Relaxed structures: CdSe/Zn0.4375Cd0.5625Te on ZnTe(001)

Each layer is strained to the substrate's lattice, and an alloy is one quasirandom cell.

Bulk Zn0.4375Cd0.5625Te, strained in its (001) plane (9 Cd, 16 Te and 7 Zn atoms), relaxed in r2SCAN+rVV10:
32
Lattice="8.6083 0 0 0 8.6083 0 0 0 13.2671" pbc="T T T"
Zn 0.036 0.035 0.766
Cd 4.259 0.039 0.782
Zn 0.033 4.269 0.767
Cd 4.257 4.253 0.769
Te 6.555 4.303 2.35
Te 6.555 8.606 2.335
Te 2.046 0.105 2.46
Te 2.039 4.202 2.475
Zn 2.091 2.143 4.105
Cd 6.512 2.139 4.12
Cd 2.099 6.467 4.113
Cd 6.523 6.465 4.119
Te 4.194 2.152 5.67
Te 0.11 2.049 5.828
Te 4.31 6.451 5.811
Te 0.007 6.556 5.964
Zn 0.042 0.04 7.533
Cd 4.258 0.048 7.526
Cd 0.042 4.258 7.514
Cd 4.249 4.252 7.524
Te 6.561 0.118 9.118
Te 2.043 0.005 9.248
Te 6.463 4.202 9.223
Te 2.13 4.308 9.351
Zn 2.094 2.131 10.817
Zn 6.525 2.131 10.81
Zn 2.092 6.485 10.819
Cd 6.536 6.494 10.805
Te 4.311 2.13 12.219
Te 4.21 6.465 12.337
Te 0.005 2.149 12.44
Te 0.114 6.46 12.557

A superlattice of the two layers (38 Cd, 24 Se, 24 Te and 10 Zn atoms), relaxed in r2SCAN:
96
Lattice="8.6083 0 0 0 8.6083 0 0 0 38.3509" pbc="T T T"
Cd 4.29 0.03 0.747
Cd 0.007 0.032 0.815
Cd 0.008 4.271 0.818
Cd 4.29 4.268 0.752
Se 2.169 0.006 2.337
Se 6.435 0.018 2.309
Se 2.169 4.291 2.341
Se 6.435 4.279 2.313
Cd 6.451 6.454 3.834
Cd 2.162 2.148 3.886
Cd 6.451 2.148 3.879
Cd 2.159 6.454 3.862
Se 0 2.149 5.405
Se 4.309 2.149 5.419
Se 4.314 6.453 5.393
Se 8.602 6.453 5.381
Cd 0.002 4.307 6.934
Cd 4.308 4.309 6.939
Cd 0.001 8.599 6.934
Cd 4.308 8.598 6.938
Se 2.156 4.303 8.471
Se 6.459 4.303 8.472
Se 2.156 8.604 8.47
Se 6.458 8.604 8.47
Cd 2.166 2.149 10.008
Cd 6.45 2.149 10.005
Cd 2.166 6.454 10.009
Cd 6.45 6.454 10.006
Se 0.001 2.147 11.524
Se 0.002 6.456 11.52
Se 4.311 2.147 11.563
Se 4.31 6.455 11.559
Cd 8.607 4.304 13.045
Cd 4.317 4.304 13.102
Cd 4.316 8.603 13.109
Cd 8.607 8.603 13.053
Se 2.13 4.308 14.595
Se 6.49 4.317 14.621
Se 2.131 8.599 14.605
Se 6.489 8.593 14.63
Cd 2.094 2.154 16.119
Cd 6.528 2.155 16.139
Cd 2.095 6.449 16.143
Cd 6.534 6.451 16.191
Se 4.302 2.162 17.557
Se 4.293 6.441 17.597
Se 0.016 2.157 17.777
Se 0.036 6.452 17.821
Zn 0.029 0.022 19.093
Cd 4.271 0.012 19.083
Zn 0.027 4.283 19.107
Cd 4.27 4.284 19.126
Te 6.563 4.308 20.697
Te 6.551 8.606 20.657
Te 2.055 0.089 20.76
Te 2.037 4.222 20.799
Zn 2.093 2.14 22.397
Cd 6.511 2.136 22.439
Cd 2.1 6.476 22.442
Cd 6.524 6.475 22.444
Te 4.186 2.154 23.976
Te 0.117 2.047 24.131
Te 4.31 6.456 24.132
Te 0.007 6.561 24.284
Zn 0.038 0.047 25.841
Cd 4.253 0.055 25.834
Cd 0.035 4.253 25.818
Cd 4.239 4.25 25.832
Te 6.558 0.126 27.42
Te 2.038 0.017 27.549
Te 6.457 4.207 27.526
Te 2.121 4.319 27.656
Zn 2.09 2.142 29.114
Zn 6.523 2.139 29.11
Zn 2.089 6.502 29.117
Cd 6.535 6.502 29.104
Te 4.306 2.117 30.508
Te 4.205 6.481 30.628
Te 0.004 2.149 30.737
Te 0.113 6.466 30.857
Zn 0.034 0.038 32.334
Zn 0.034 4.269 32.325
Cd 4.246 4.253 32.295
Cd 4.248 0.041 32.358
Te 6.55 0.003 33.9
Te 6.536 4.298 33.873
Te 2.038 0.112 34.043
Te 2.051 4.186 34.019
Cd 6.497 6.446 35.648
Zn 2.097 2.155 35.69
Cd 6.475 2.159 35.665
Cd 2.12 6.446 35.654
Te 4.197 2.152 37.268
Te 0.076 2.154 37.351
Te 4.312 6.452 37.371
Te 8.607 6.452 37.454
